Relaxed structures: Cmcm CaAg(010) on I4122 CdAs2(100)

4 cells of CaAg(010) on 2 of CdAs2(100), with [001] along [01-1]; the film is strained by +2.0% and −1.4% in the plane and −0.1% along its normal. The learned potential PET-MAD placed the film on the substrate, for up to three pairs of terminations. DFT then relaxed up to 6 Å on each side of the interface, with the rest of the substrate held and the rest of the film rigid, and the same atoms of each slab alone.

The interface (24 Ag, 48 As, 24 Ca and 24 Cd atoms), relaxed in r2SCAN+rVV10:
120
Lattice="4.7008 7.9968 0 -4.7008 7.9968 0 0 0 53.76" pbc="T T F"
Cd 0.081 0.507 7.388
Cd 0.081 8.504 7.388
As -2.71 10.205 7.476
As 1.991 10.205 7.476
As 0.592 3.607 8.914
As 0.592 11.603 8.914
As -1.85 8.545 9.087
As 2.851 8.545 9.087
As -0.537 2.097 10.484
As -0.538 10.094 10.484
Cd 2.3 4.062 10.902
Cd 2.3 12.059 10.902
Cd -3.612 8.087 11.166
Cd 1.089 8.087 11.166
As -0.594 5.995 11.527
As -0.594 13.991 11.527
As 0.588 4.482 13.024
As -1.763 7.513 13.024
As 2.938 7.513 13.024
As 0.588 12.479 13.024
As -2.938 5.998 14.54
As 1.763 5.998 14.54
Cd 0 0 15.024
Cd -1.175 3.998 15.024
Cd 0 7.997 15.024
Cd -1.175 11.995 15.024
As -2.938 9.996 15.508
As 1.763 9.996 15.508
As 0.588 3.514 17.023
As -1.763 8.481 17.023
As 2.938 8.481 17.023
As 0.588 11.511 17.023
As -0.588 1.999 18.538
As -0.588 9.996 18.538
Cd -2.35 3.998 19.022
Cd 2.35 3.998 19.022
Cd -3.526 7.997 19.022
Cd 1.175 7.997 19.022
As -0.588 5.998 19.506
As -0.588 13.994 19.506
As 0.588 4.482 21.021
As -1.763 7.513 21.021
As 2.938 7.513 21.021
As 0.588 12.479 21.021
As -2.938 5.998 22.537
As 1.763 5.998 22.537
Cd 0 0 23.02
Cd -1.175 3.998 23.02
Cd 0 7.997 23.02
Cd -1.175 11.995 23.02
As -2.938 9.996 23.504
As 1.763 9.996 23.504
As 0.588 3.514 25.02
As -1.763 8.481 25.02
As 2.938 8.481 25.02
As 0.588 11.511 25.02
As -0.577 2 26.537
As -0.581 9.979 26.536
Cd 2.379 4.061 26.847
Cd -2.256 4.157 26.853
Cd -3.559 7.908 26.982
Cd 1.344 8.138 27.243
As -0.687 14.029 27.375
As -0.528 6.132 27.534
As 0.523 12.366 28.753
As 0.8 4.706 29.042
As -1.837 7.585 29.063
As 2.521 8.776 29.667
Cd -0.793 2.956 29.91
Cd -1.964 10.43 30.03
Ca 3.111 5.97 30.142
As -3.255 5.979 30.353
Ca -0.593 6.056 31.47
Ca 1.208 11.103 31.533
As 1.16 8.295 31.675
Ca -4.353 8.49 31.674
Ag -1.403 9.389 32.594
Ag -0.242 3.305 32.769
Ag 0.596 13.669 32.938
Ag 2.709 6.797 33.035
Ag -2.433 7.381 34.308
Ag -0.362 11.45 34.337
Ag 3.413 9.245 34.385
Ag 1.052 5.155 34.454
Ca 0.48 8.359 34.879
Ca -1.98 4.312 35.078
Ca -3.101 10.236 35.136
Ca -0.619 14.322 35.477
Ca 1.056 5.286 37.604
Ca -2.469 7.285 37.604
Ca 3.407 9.284 37.604
Ca -0.119 11.284 37.604
Ag -1.882 4.287 38.379
Ag 0.469 8.285 38.379
Ag -3.057 10.284 38.379
Ag -0.706 14.283 38.379
Ag -0.706 6.286 40.027
Ag -4.232 8.285 40.027
Ag 1.644 10.284 40.027
Ag -1.882 12.283 40.027
Ca -0.119 3.287 40.802
Ca 2.232 7.285 40.802
Ca -1.294 9.284 40.802
Ca 1.056 13.283 40.802
Ca -0.705 6.283 43.207
Ca -4.231 8.282 43.207
Ca 1.645 10.281 43.207
Ca -1.881 12.28 43.207
Ag -0.122 3.284 43.964
Ag 2.228 7.283 43.964
Ag -1.297 9.282 43.964
Ag 1.053 13.28 43.964
Ag 1.056 5.282 45.586
Ag -2.47 7.281 45.586
Ag 3.406 9.28 45.586
Ag -0.12 11.28 45.586
Ca -1.883 4.284 46.352
Ca 0.468 8.282 46.352
Ca -3.058 10.281 46.352
Ca -0.707 14.28 46.352

The strained slab of Cmcm CaAg(010) alone (24 Ag and 24 Ca atoms), relaxed in r2SCAN+rVV10:
48
Lattice="4.7008 7.9968 0 -4.7008 7.9968 0 0 0 28" pbc="T T F"
Ca -0.888 6.288 6.774
Ca -4.414 8.287 6.774
Ca 1.462 10.286 6.774
Ca -2.063 12.285 6.774
Ag -0.301 3.289 7.553
Ag 2.05 7.288 7.553
Ag -1.476 9.287 7.553
Ag 0.874 13.285 7.553
Ag 0.874 5.289 9.183
Ag -2.651 7.288 9.183
Ag 3.225 9.287 9.183
Ag -0.301 11.286 9.183
Ca -2.063 4.289 9.986
Ca 0.287 8.287 9.986
Ca -3.239 10.286 9.986
Ca -0.888 14.285 9.986
Ca 0.876 5.288 12.401
Ca -2.649 7.287 12.401
Ca 3.227 9.286 12.401
Ca -0.299 11.285 12.401
Ag -2.062 4.288 13.176
Ag 0.289 8.287 13.176
Ag -3.237 10.286 13.176
Ag -0.886 14.284 13.176
Ag -0.886 6.287 14.824
Ag -4.412 8.287 14.824
Ag 1.464 10.286 14.824
Ag -2.062 12.285 14.824
Ca -0.299 3.289 15.599
Ca 2.051 7.287 15.599
Ca -1.474 9.286 15.599
Ca 0.876 13.285 15.599
Ca -0.886 6.284 18.005
Ca -4.411 8.284 18.005
Ca 1.465 10.283 18.005
Ca -2.061 12.282 18.005
Ag -0.302 3.286 18.761
Ag 2.048 7.284 18.761
Ag -1.477 9.284 18.761
Ag 0.873 13.282 18.761
Ag 0.876 5.284 20.383
Ag -2.65 7.283 20.383
Ag 3.226 9.282 20.383
Ag -0.3 11.281 20.383
Ca -2.063 4.285 21.149
Ca 0.288 8.284 21.149
Ca -3.238 10.283 21.149
Ca -0.888 14.281 21.149
